Relaxed structures from a DFT study of Re on Zr's site in ZrO2 (P21/c)

They can include metastable forms and reference structures, such as a clean host or a free molecule. Learned potentials proposed many of the starting structures, and made any amorphous part.

A periodic cell (O96ReZr47, charge -2, net moment 1 μB), relaxed in HSE06:
144
Lattice="-4.2917 -10.4497 -5.2508 4.2917 -10.4497 5.2508 -11.1685 5.2249 5.2802" pbc="T T T"
Zr -3.403 -10.245 -3.731
O -4.974 -9.112 -2.686
O -4.511 -11.778 -2.453
O -4.482 -6.576 -2.507
O -2.619 -14.784 -1.815
O -7.793 -9.57 -1.79
O -2.623 -9.559 -1.829
O -2.627 -4.357 -1.827
Zr -6.065 -10.667 -1.494
Zr -6.047 -5.447 -1.526
Zr -3.812 -13.283 -1.09
Zr -8.971 -8.057 -1.076
Zr -3.809 -8.067 -1.084
O -2.088 -17.418 -0.807
O -7.259 -12.179 -0.777
O -2.099 -12.16 -0.786
O -7.247 -6.954 -0.784
O -2.102 -6.953 -0.805
O -12.4 -6.945 -0.779
O -0.267 -9.146 -0.181
O -5.376 -14.408 -0.121
O -0.233 -14.41 -0.129
O -10.524 -9.185 -0.105
O -5.39 -9.182 -0.082
O -10.515 -3.964 -0.12
O -0.231 -3.966 -0.119
O -5.36 -3.946 -0.123
O -0.181 -19.573 0.013
O -10.074 -6.492 0.142
O -4.922 -6.488 0.124
O -4.936 -11.722 0.153
O -3.05 -13.947 0.807
O -3.059 -8.731 0.811
O -13.295 -3.564 0.81
O -8.205 -3.486 0.829
O -3.032 -3.479 0.782
O -8.218 -8.715 0.85
Zr -1.311 -18.111 1.098
Zr -6.501 -12.858 1.114
Zr -1.319 -12.825 1.094
Zr -11.651 -7.611 1.121
Zr -6.489 -7.605 1.127
Zr -1.306 -7.649 1.099
Zr -11.649 -2.401 1.111
Zr -6.475 -2.385 1.107
Zr -1.299 -2.341 1.086
Zr -4.226 -15.457 1.534
Zr 0.902 -15.452 1.516
Zr -9.392 -5.003 1.543
Zr -4.227 -4.99 1.521
Zr 0.912 -4.993 1.523
Zr -4.239 0.229 1.537
Zr 1.083 -10.301 1.617
Zr -9.404 -10.247 1.551
Zr -4.252 -10.23 1.552
O -2.516 -16.547 1.835
O -2.54 -11.35 1.839
O -7.68 -11.344 1.842
O -7.656 -6.066 1.817
O -2.515 -6.112 1.82
O -7.68 -0.889 1.848
O -2.527 -0.874 1.843
O -12.813 -6.121 1.87
O -5.803 -14.337 2.509
O -0.65 -14.33 2.498
O -10.959 -9.109 2.524
O -5.822 -9.109 2.534
O -0.685 -9.101 2.51
O -10.945 -3.887 2.508
O -5.803 -3.881 2.512
O -0.641 -3.862 2.503
O -5.812 1.349 2.518
O -0.205 -11.8 2.74
O -5.343 -6.569 2.74
O -0.19 -6.564 2.749
O -5.36 -17.018 2.765
O -10.524 -11.849 2.771
O -5.364 -11.803 2.774
O -10.489 -6.571 2.77
O -10.512 -1.353 2.779
O -5.356 -1.342 2.761
O -8.657 -14.789 3.408
O -3.478 -14.787 3.444
O -3.485 -9.57 3.436
O -3.47 -4.327 3.416
O -8.635 0.9 3.448
O -8.692 -9.654 3.485
O 1.602 -9.622 3.52
O -8.657 -4.371 3.493
Zr -6.937 -15.896 3.73
Zr -1.749 -10.656 3.716
Zr -1.762 -5.452 3.717
Zr -6.933 -0.219 3.746
Zr -12.07 -10.684 3.758
Zr -6.945 -10.703 3.762
Zr -6.942 -5.475 3.773
Zr -12.062 -5.433 3.759
Zr -12.071 -0.223 3.754
Zr 0.53 -13.267 4.139
Zr -9.887 -13.363 4.206
Zr -4.666 -13.281 4.169
Zr -9.825 -8.057 4.155
Zr -4.685 -8.058 4.16
Zr 0.475 -8.071 4.156
Zr -9.85 -2.836 4.191
Zr -4.681 -2.842 4.163
Zr -9.875 2.428 4.195
O -8.008 -7.137 4.283
O 2.254 -12.162 4.409
O -2.946 -6.957 4.448
O -8.119 -12.212 4.472
O -2.952 -12.169 4.468
O -8.109 -1.736 4.47
O -1.098 -9.179 5.145
O -6.232 -3.951 5.139
O -6.239 -9.205 5.166
O -5.715 -6.515 5.343
O -10.933 -11.702 5.4
O -5.785 -11.728 5.398
O -0.62 -11.707 5.377
O -10.919 -6.502 5.396
O -0.631 -6.49 5.382
O -10.946 -1.252 5.397
O -5.789 -1.269 5.395
O -10.817 3.844 5.537
O -3.911 -8.732 6.059
O 1.208 -8.688 6.096
O -9.112 -8.647 6.113
O -3.917 -3.522 6.055
O -9.039 1.694 6.066
O -9.176 -3.358 6.153
Zr -7.344 -7.629 6.34
Zr -2.202 -7.614 6.36
O -8.162 -5.779 6.397
Zr -7.38 -2.397 6.382
Zr -5.108 -10.222 6.816
Zr -5.153 -5.024 6.784
O -8.539 -11.328 7.082
O -3.398 -6.118 7.086
O -8.523 -0.851 7.103
O -6.677 -9.126 7.802
O -6.768 -3.937 7.766
O -6.2 -6.59 7.974
Re -8.007 -5.613 8.449

A periodic cell (O96ReZr47, charge -3), relaxed in HSE06:
144
Lattice="-4.2917 -10.4497 -5.2508 4.2917 -10.4497 5.2508 -11.1685 5.2249 5.2802" pbc="T T T"
Zr -3.41 -10.238 -3.727
O -4.984 -9.11 -2.678
O -4.489 -6.578 -2.501
O -4.516 -11.773 -2.446
O -2.628 -14.78 -1.807
O -7.802 -9.568 -1.775
O -2.632 -9.555 -1.826
O -2.637 -4.361 -1.819
Zr -6.072 -10.663 -1.485
Zr -6.046 -5.435 -1.522
Zr -3.819 -13.277 -1.083
Zr -8.977 -8.051 -1.07
Zr -3.813 -8.063 -1.076
O -2.083 -17.43 -0.809
O -7.264 -12.177 -0.774
O -2.106 -12.151 -0.781
O -12.407 -6.94 -0.778
O -7.251 -6.949 -0.781
O -2.113 -6.948 -0.798
O -0.293 -9.12 -0.205
O -5.381 -14.402 -0.118
O -0.249 -14.407 -0.129
O -10.531 -9.18 -0.1
O -5.398 -9.176 -0.073
O -10.518 -3.963 -0.12
O -0.248 -3.957 -0.113
O -5.366 -3.942 -0.117
O -0.18 -19.556 0.029
O -10.08 -6.49 0.145
O -4.928 -6.484 0.129
O -4.943 -11.717 0.159
O -3.057 -13.939 0.812
O -3.066 -8.727 0.818
O -13.294 -3.565 0.812
O -8.211 -3.482 0.835
O -3.044 -3.476 0.804
O -8.226 -8.706 0.859
Zr -1.317 -18.108 1.104
Zr -6.513 -12.859 1.118
Zr -1.319 -12.818 1.099
Zr -1.302 -7.654 1.105
Zr -11.667 -7.607 1.118
Zr -6.496 -7.598 1.134
Zr -11.653 -2.4 1.115
Zr -6.478 -2.383 1.113
Zr -1.314 -2.334 1.088
Zr -4.231 -15.454 1.535
Zr 0.894 -15.448 1.52
Zr -9.398 -5.002 1.544
Zr -4.234 -4.989 1.53
Zr 0.904 -4.985 1.525
Zr -4.248 0.233 1.543
Zr -9.413 -10.244 1.557
Zr -4.258 -10.226 1.561
Zr 1.14 -10.32 1.652
O -2.516 -16.535 1.835
O -7.684 -11.336 1.842
O -2.553 -11.349 1.842
O -7.661 -6.058 1.822
O -2.518 -6.112 1.825
O -12.821 -6.116 1.875
O -7.686 -0.885 1.854
O -2.537 -0.866 1.862
O -5.802 -14.33 2.512
O -0.657 -14.335 2.494
O -10.968 -9.1 2.527
O -5.831 -9.105 2.54
O -0.697 -9.105 2.513
O -10.949 -3.888 2.503
O -5.809 -3.879 2.521
O -0.646 -3.861 2.51
O -5.818 1.355 2.526
O -0.23 -11.811 2.748
O -5.351 -6.568 2.74
O -5.357 -17.014 2.771
O -10.528 -11.828 2.779
O -5.372 -11.798 2.782
O -10.496 -6.565 2.768
O -0.191 -6.571 2.75
O -10.518 -1.356 2.784
O -5.363 -1.339 2.77
O -8.657 -14.783 3.417
O -3.493 -9.571 3.441
O -3.475 -4.332 3.427
O -3.481 -14.784 3.45
O -8.702 -9.659 3.488
O -8.669 -4.371 3.502
O -8.644 0.908 3.453
O 1.556 -9.689 3.587
Zr -6.946 -15.894 3.727
Zr -1.746 -10.652 3.717
Zr -1.76 -5.459 3.72
Zr -12.08 -10.682 3.765
Zr -6.95 -10.698 3.769
Zr -6.957 -5.481 3.796
Zr -12.064 -5.426 3.766
Zr -12.077 -0.218 3.759
Zr -6.945 -0.213 3.752
Zr 0.549 -13.247 4.148
Zr -9.894 -13.359 4.206
Zr -4.669 -13.276 4.174
Zr -9.836 -8.053 4.155
Zr -4.694 -8.054 4.168
Zr 0.483 -8.11 4.153
Zr -9.857 -2.834 4.198
Zr -4.686 -2.846 4.173
Zr -9.909 2.447 4.183
O -8.017 -7.154 4.267
O -2.947 -6.962 4.447
O -8.123 -12.208 4.476
O -2.959 -12.166 4.474
O 2.234 -12.158 4.455
O -8.115 -1.731 4.474
O -6.241 -3.942 5.145
O -6.235 -9.216 5.172
O -1.112 -9.177 5.157
O -5.714 -6.514 5.326
O -10.938 -11.693 5.405
O -5.789 -11.731 5.406
O -0.634 -11.704 5.392
O -10.918 -6.503 5.393
O -0.637 -6.481 5.386
O -5.796 -1.264 5.403
O -10.952 -1.239 5.4
O -10.819 3.852 5.543
O -9.125 -8.659 6.104
O -3.914 -8.725 6.066
O 1.195 -8.673 6.121
O -3.922 -3.514 6.06
O -9.051 1.701 6.069
O -9.189 -3.336 6.163
O -8.098 -5.742 6.333
Zr -7.366 -7.619 6.358
Zr -2.206 -7.604 6.362
Zr -7.386 -2.394 6.393
Zr -5.114 -10.215 6.822
Zr -5.189 -5.027 6.8
O -8.547 -11.332 7.089
O -3.385 -6.097 7.079
O -8.527 -0.838 7.106
O -6.687 -9.143 7.812
O -6.752 -3.899 7.781
O -6.108 -6.602 7.93
Re -8.012 -5.668 8.389

A periodic cell (O96ReZr47, charge -3), relaxed in HSE06:
144
Lattice="-4.2917 -10.4497 -5.2508 4.2917 -10.4497 5.2508 -11.1685 5.2249 5.2802" pbc="T T T"
Zr -3.409 -10.241 -3.716
O -4.988 -9.108 -2.679
O -4.491 -6.567 -2.492
O -4.535 -11.781 -2.429
O -2.607 -4.314 -1.864
O -2.605 -14.781 -1.819
O -7.791 -9.566 -1.815
O -2.639 -9.547 -1.834
Zr -6.07 -10.662 -1.477
Zr -6.075 -5.489 -1.487
Zr -3.824 -13.292 -1.083
Zr -8.972 -8.064 -1.084
Zr -3.842 -8.058 -1.058
O -2.078 -17.381 -0.794
O -7.274 -12.171 -0.777
O -2.153 -12.15 -0.793
O -7.255 -7 -0.768
O -12.396 -6.935 -0.758
O -2.116 -6.928 -0.796
O -0.264 -9.121 -0.232
O -5.39 -14.42 -0.119
O -0.205 -14.398 -0.114
O -10.532 -9.189 -0.125
O -5.392 -9.199 -0.064
O -10.512 -3.964 -0.147
O -5.373 -3.953 -0.125
O -0.225 -3.986 -0.095
O -0.172 -19.567 0.024
O -10.066 -6.494 0.128
O -4.944 -11.735 0.165
O -4.944 -6.506 0.163
O -3.053 -13.971 0.803
O -3.033 -8.744 0.798
O -13.29 -3.58 0.803
O -3.031 -3.497 0.755
O -8.25 -3.363 0.805
O -8.26 -8.725 0.86
Zr -1.302 -18.095 1.098
Zr -6.503 -12.843 1.116
Zr -1.317 -12.838 1.069
Zr -1.287 -7.671 1.094
Zr -11.618 -7.607 1.141
Zr -11.66 -2.386 1.102
Zr -6.486 -2.364 1.097
Zr -1.303 -2.364 1.121
Zr -6.615 -7.573 1.277
Zr -4.233 -15.465 1.535
Zr 0.914 -15.409 1.482
Zr -4.254 -5.009 1.536
Zr 0.925 -5.011 1.536
Zr -9.395 -4.947 1.478
Zr -4.235 0.227 1.521
Zr -9.427 -10.26 1.576
Zr -4.252 -10.216 1.551
O -7.549 -5.793 1.599
O -2.532 -11.35 1.834
O -7.682 -11.334 1.84
O -2.51 -6.127 1.83
O -7.678 -0.854 1.827
O -2.534 -0.89 1.832
O -2.544 -16.587 1.864
O -12.814 -6.134 1.881
O -5.804 -14.332 2.495
O -0.654 -14.335 2.506
O -10.956 -9.086 2.505
O -5.788 -9.127 2.545
O -0.614 -9.119 2.493
O -10.962 -3.851 2.479
O -0.636 -3.871 2.511
O -5.794 -3.842 2.515
O -5.802 1.355 2.491
O -0.153 -11.81 2.715
O -5.369 -17.018 2.754
O -10.53 -11.851 2.77
O -5.367 -11.789 2.772
O -0.181 -6.571 2.751
O -10.448 -6.507 2.757
O -5.309 -6.519 2.796
O -10.519 -1.31 2.774
O -5.358 -1.324 2.751
O 1.768 -9.543 3.333
O -8.639 -14.775 3.399
O -3.457 -9.53 3.427
O -7.727 -7.434 3.373
O -8.647 -4.288 3.372
O -3.456 -4.307 3.408
O -8.625 0.919 3.437
O -3.491 -14.801 3.456
O -8.769 -9.747 3.545
Zr -6.934 -15.9 3.726
Zr -1.722 -10.638 3.668
Zr -7.057 -5.515 3.745
Zr -1.777 -5.465 3.716
Zr -6.937 -0.211 3.734
Zr -6.958 -10.68 3.779
Zr -12.024 -10.635 3.77
Zr -12.078 -5.438 3.753
Zr -12.083 -0.22 3.76
Zr 0.482 -13.298 4.125
Zr -4.656 -13.249 4.147
Zr 0.518 -8.07 4.118
Zr -9.857 -2.826 4.147
Zr -9.883 -13.362 4.209
Zr -4.735 -8.063 4.18
Zr -9.555 -7.892 4.159
Zr -4.703 -2.85 4.15
Zr -9.844 2.406 4.249
O -2.922 -12.158 4.431
O 2.285 -12.181 4.375
O -8.115 -12.233 4.466
O -2.983 -6.925 4.476
O -8.119 -1.705 4.468
O -1.065 -9.169 5.111
O -6.244 -3.975 5.149
O -6.215 -9.237 5.165
O -8.534 -6.19 5.308
O -10.922 -11.698 5.407
O -5.796 -11.728 5.395
O -0.598 -11.703 5.354
O -11.025 -6.504 5.357
O -5.848 -6.535 5.434
O -0.62 -6.505 5.367
O -10.931 -1.27 5.403
O -5.794 -1.282 5.396
O -10.815 3.812 5.598
O 1.254 -8.741 6.02
O -9.083 -3.477 6.036
O -3.92 -3.522 6.046
O -3.907 -8.723 6.057
O -9.03 -8.636 6.08
O -9.015 1.674 6.072
Zr -2.202 -7.613 6.341
Zr -7.371 -2.403 6.368
Zr -7.399 -7.434 6.571
Zr -5.132 -10.196 6.803
Zr -9.927 -5.208 6.751
Zr -5.133 -4.988 6.785
O -8.544 -11.319 7.079
O -3.415 -6.129 7.093
O -8.536 -0.892 7.113
O -6.669 -9.07 7.837
O -6.741 -3.937 7.78
O -6.216 -6.515 8.118
Re -8.001 -5.639 8.55

A periodic cell (O96ReZr47, charge -4, net moment 1 μB), relaxed in HSE06:
144
Lattice="-4.2917 -10.4497 -5.2508 4.2917 -10.4497 5.2508 -11.1685 5.2249 5.2802" pbc="T T T"
Zr -3.402 -10.241 -3.731
O -4.975 -9.112 -2.687
O -4.503 -11.777 -2.455
O -4.469 -6.579 -2.514
O -2.631 -14.795 -1.804
O -7.798 -9.58 -1.776
O -2.631 -9.567 -1.822
O -2.634 -4.365 -1.819
Zr -6.065 -10.668 -1.489
Zr -6.035 -5.441 -1.527
Zr -3.817 -13.281 -1.088
Zr -8.97 -8.055 -1.071
Zr -3.813 -8.065 -1.08
O -2.076 -17.44 -0.817
O -7.253 -12.192 -0.785
O -2.096 -12.166 -0.793
O -12.392 -6.953 -0.79
O -7.234 -6.961 -0.793
O -2.1 -6.956 -0.81
O -0.292 -9.128 -0.203
O -5.38 -14.41 -0.12
O -0.249 -14.411 -0.126
O -10.535 -9.185 -0.103
O -5.397 -9.184 -0.079
O -10.516 -3.964 -0.123
O -0.243 -3.96 -0.118
O -5.358 -3.942 -0.123
O -0.174 -19.559 0.02
O -10.067 -6.489 0.138
O -4.907 -6.482 0.12
O -4.933 -11.72 0.153
O -3.059 -13.934 0.815
O -3.068 -8.717 0.822
O -13.294 -3.555 0.816
O -8.209 -3.475 0.835
O -3.04 -3.47 0.805
O -8.226 -8.701 0.858
Zr -1.309 -18.109 1.099
Zr -6.506 -12.86 1.113
Zr -1.315 -12.82 1.095
Zr -1.298 -7.656 1.096
Zr -11.653 -7.61 1.114
Zr -6.488 -7.6 1.125
Zr -11.645 -2.399 1.111
Zr -6.471 -2.385 1.109
Zr -1.304 -2.336 1.083
Zr -4.228 -15.459 1.533
Zr 0.896 -15.452 1.517
Zr -9.392 -5.003 1.541
Zr -4.231 -4.99 1.525
Zr 0.91 -4.987 1.522
Zr -4.241 0.228 1.539
Zr 1.142 -10.321 1.646
Zr -9.411 -10.241 1.553
Zr -4.259 -10.225 1.554
O -2.502 -16.53 1.823
O -7.673 -11.332 1.83
O -2.542 -11.341 1.829
O -7.656 -6.054 1.815
O -2.509 -6.106 1.814
O -7.674 -0.879 1.844
O -12.811 -6.11 1.863
O -2.525 -0.863 1.852
O -5.8 -14.333 2.509
O -0.651 -14.331 2.493
O -10.981 -9.105 2.533
O -5.839 -9.109 2.543
O -0.696 -9.107 2.51
O -10.948 -3.887 2.501
O -5.809 -3.88 2.517
O -0.648 -3.864 2.507
O -5.81 1.352 2.52
O -0.225 -11.813 2.744
O -5.348 -6.569 2.74
O -0.185 -6.577 2.746
O -5.343 -17.018 2.761
O -10.523 -11.84 2.774
O -5.365 -11.805 2.776
O -10.493 -6.569 2.766
O -10.505 -1.356 2.775
O -5.349 -1.341 2.762
O -8.655 -14.795 3.42
O -3.496 -9.582 3.443
O -3.476 -4.344 3.429
O -3.482 -14.797 3.454
O -8.704 -9.668 3.487
O -8.669 -4.378 3.502
O -8.643 0.897 3.456
O 1.557 -9.694 3.584
Zr -6.934 -15.898 3.724
Zr -1.742 -10.653 3.71
Zr -1.755 -5.461 3.714
Zr -6.935 -0.219 3.75
Zr -12.071 -10.684 3.758
Zr -6.943 -10.699 3.76
Zr -6.954 -5.484 3.791
Zr -12.06 -5.43 3.761
Zr -12.07 -0.222 3.754
Zr 0.552 -13.249 4.144
Zr 0.487 -8.111 4.147
Zr -9.888 -13.362 4.2
Zr -4.664 -13.281 4.168
Zr -9.834 -8.06 4.15
Zr -4.691 -8.057 4.161
Zr -9.856 -2.836 4.196
Zr -4.684 -2.848 4.169
Zr -9.899 2.444 4.181
O -8.013 -7.16 4.261
O 2.242 -12.162 4.449
O -2.939 -6.972 4.437
O -8.114 -12.216 4.466
O -2.946 -12.176 4.461
O -8.107 -1.742 4.464
O -6.242 -3.948 5.142
O -6.233 -9.216 5.17
O -1.108 -9.18 5.152
O -5.711 -6.518 5.324
O -10.929 -11.696 5.397
O -5.781 -11.731 5.399
O -0.625 -11.705 5.384
O -10.913 -6.504 5.392
O -0.63 -6.487 5.38
O -5.789 -1.267 5.396
O -10.942 -1.239 5.393
O -10.809 3.854 5.532
O -9.122 -8.66 6.101
O -3.913 -8.721 6.067
O 1.199 -8.672 6.119
O -3.928 -3.508 6.066
O -9.051 1.706 6.073
O -9.188 -3.336 6.163
O -8.097 -5.746 6.326
Zr -7.361 -7.622 6.353
Zr -2.199 -7.609 6.359
Zr -7.378 -2.397 6.386
Zr -5.11 -10.218 6.819
Zr -5.181 -5.03 6.795
O -8.535 -11.323 7.079
O -3.373 -6.093 7.069
O -8.518 -0.838 7.096
O -6.682 -9.142 7.808
O -6.749 -3.906 7.775
O -6.105 -6.605 7.926
Re -8.01 -5.671 8.382

A periodic cell (O96ReZr47, charge -4, net moment 1 μB), relaxed in HSE06:
144
Lattice="-4.2917 -10.4497 -5.2508 4.2917 -10.4497 5.2508 -11.1685 5.2249 5.2802" pbc="T T T"
Zr -3.408 -10.245 -3.717
O -4.987 -9.11 -2.68
O -4.489 -6.572 -2.493
O -4.534 -11.778 -2.437
O -2.61 -4.33 -1.854
O -2.612 -14.793 -1.811
O -7.794 -9.569 -1.808
O -2.637 -9.553 -1.831
Zr -6.073 -10.667 -1.478
Zr -6.061 -5.476 -1.489
Zr -3.832 -13.293 -1.091
Zr -8.967 -8.061 -1.086
Zr -3.842 -8.06 -1.062
O -2.061 -17.408 -0.808
O -7.277 -12.179 -0.778
O -2.157 -12.158 -0.802
O -12.369 -6.952 -0.757
O -7.247 -6.999 -0.775
O -2.109 -6.939 -0.806
O -0.249 -9.131 -0.232
O -5.396 -14.419 -0.123
O -0.214 -14.398 -0.119
O -10.526 -9.192 -0.127
O -5.392 -9.2 -0.069
O -10.512 -3.971 -0.146
O -5.371 -3.951 -0.118
O -0.228 -3.986 -0.097
O -0.164 -19.565 0.029
O -10.052 -6.498 0.134
O -4.95 -11.738 0.16
O -4.937 -6.506 0.158
O -3.061 -13.97 0.801
O -3.037 -8.744 0.795
O -13.286 -3.576 0.811
O -3.038 -3.5 0.779
O -8.25 -3.367 0.803
O -8.257 -8.725 0.858
Zr -1.301 -18.096 1.097
Zr -6.516 -12.855 1.114
Zr -1.32 -12.849 1.072
Zr -1.291 -7.665 1.089
Zr -11.615 -7.614 1.139
Zr -11.654 -2.387 1.106
Zr -6.482 -2.37 1.097
Zr -1.317 -2.348 1.086
Zr -6.614 -7.572 1.273
Zr -4.234 -15.469 1.531
Zr 0.916 -15.4 1.482
Zr -4.253 -10.219 1.547
Zr -9.392 -4.95 1.477
Zr -4.259 -5.01 1.538
Zr 0.922 -5.007 1.536
Zr -4.235 0.227 1.519
Zr -9.425 -10.258 1.578
O -7.544 -5.788 1.592
O -2.54 -11.358 1.828
O -7.682 -11.334 1.837
O -2.509 -6.126 1.824
O -7.677 -0.858 1.826
O -2.539 -0.884 1.847
O -2.533 -16.576 1.854
O -12.808 -6.132 1.876
O -5.797 -14.332 2.495
O -0.652 -14.341 2.502
O -10.96 -9.1 2.498
O -5.787 -9.128 2.534
O -0.64 -9.127 2.464
O -10.96 -3.855 2.48
O -0.636 -3.873 2.508
O -5.797 -3.847 2.524
O -5.8 1.355 2.488
O -0.168 -11.817 2.71
O -0.179 -6.586 2.744
O -5.357 -17.021 2.756
O -10.523 -11.849 2.77
O -5.368 -11.793 2.77
O -10.447 -6.512 2.762
O -5.307 -6.525 2.786
O -10.513 -1.318 2.772
O -5.358 -1.33 2.755
O -7.718 -7.44 3.347
O -8.631 -14.771 3.408
O 1.673 -9.633 3.378
O -3.459 -9.538 3.422
O -8.642 -4.282 3.371
O -3.461 -4.322 3.418
O -8.62 0.913 3.435
O -3.487 -14.803 3.456
O -8.762 -9.745 3.549
Zr -6.939 -15.905 3.721
Zr -1.724 -10.644 3.665
Zr -7.058 -5.526 3.749
Zr -1.769 -5.473 3.714
Zr -6.934 -0.212 3.73
Zr -6.95 -10.684 3.776
Zr -12.023 -10.637 3.769
Zr -12.078 -5.447 3.752
Zr -12.077 -0.215 3.754
Zr -4.656 -13.254 4.146
Zr 0.527 -13.265 4.14
Zr 0.539 -8.116 4.099
Zr -9.852 -2.826 4.146
Zr -9.871 -13.358 4.216
Zr -4.74 -8.065 4.179
Zr -9.533 -7.882 4.177
Zr -4.704 -2.864 4.162
Zr -9.849 2.406 4.235
O -2.926 -12.161 4.429
O 2.253 -12.176 4.42
O -8.108 -12.232 4.468
O -2.977 -6.937 4.464
O -8.116 -1.707 4.471
O -6.185 -9.27 5.14
O -1.064 -9.174 5.103
O -6.262 -3.973 5.162
O -8.558 -6.197 5.268
O -10.918 -11.693 5.407
O -5.791 -11.744 5.398
O -0.614 -11.703 5.363
O -11.04 -6.502 5.364
O -5.848 -6.538 5.409
O -0.623 -6.496 5.369
O -10.929 -1.268 5.398
O -5.794 -1.281 5.399
O -10.805 3.82 5.589
O 1.248 -8.73 6.039
O -3.903 -8.719 6.058
O -9.053 -8.618 6.099
O -9.087 -3.468 6.054
O -3.932 -3.522 6.052
O -9.014 1.674 6.083
Zr -2.197 -7.606 6.336
Zr -7.366 -2.399 6.373
Zr -7.428 -7.373 6.632
Zr -9.96 -5.185 6.748
Zr -5.13 -10.192 6.797
Zr -5.173 -5.023 6.797
O -8.538 -11.316 7.074
O -3.387 -6.11 7.077
O -8.534 -0.889 7.111
O -6.671 -9.086 7.834
O -6.741 -3.921 7.812
O -6.038 -6.545 8.114
Re -7.907 -5.624 8.476
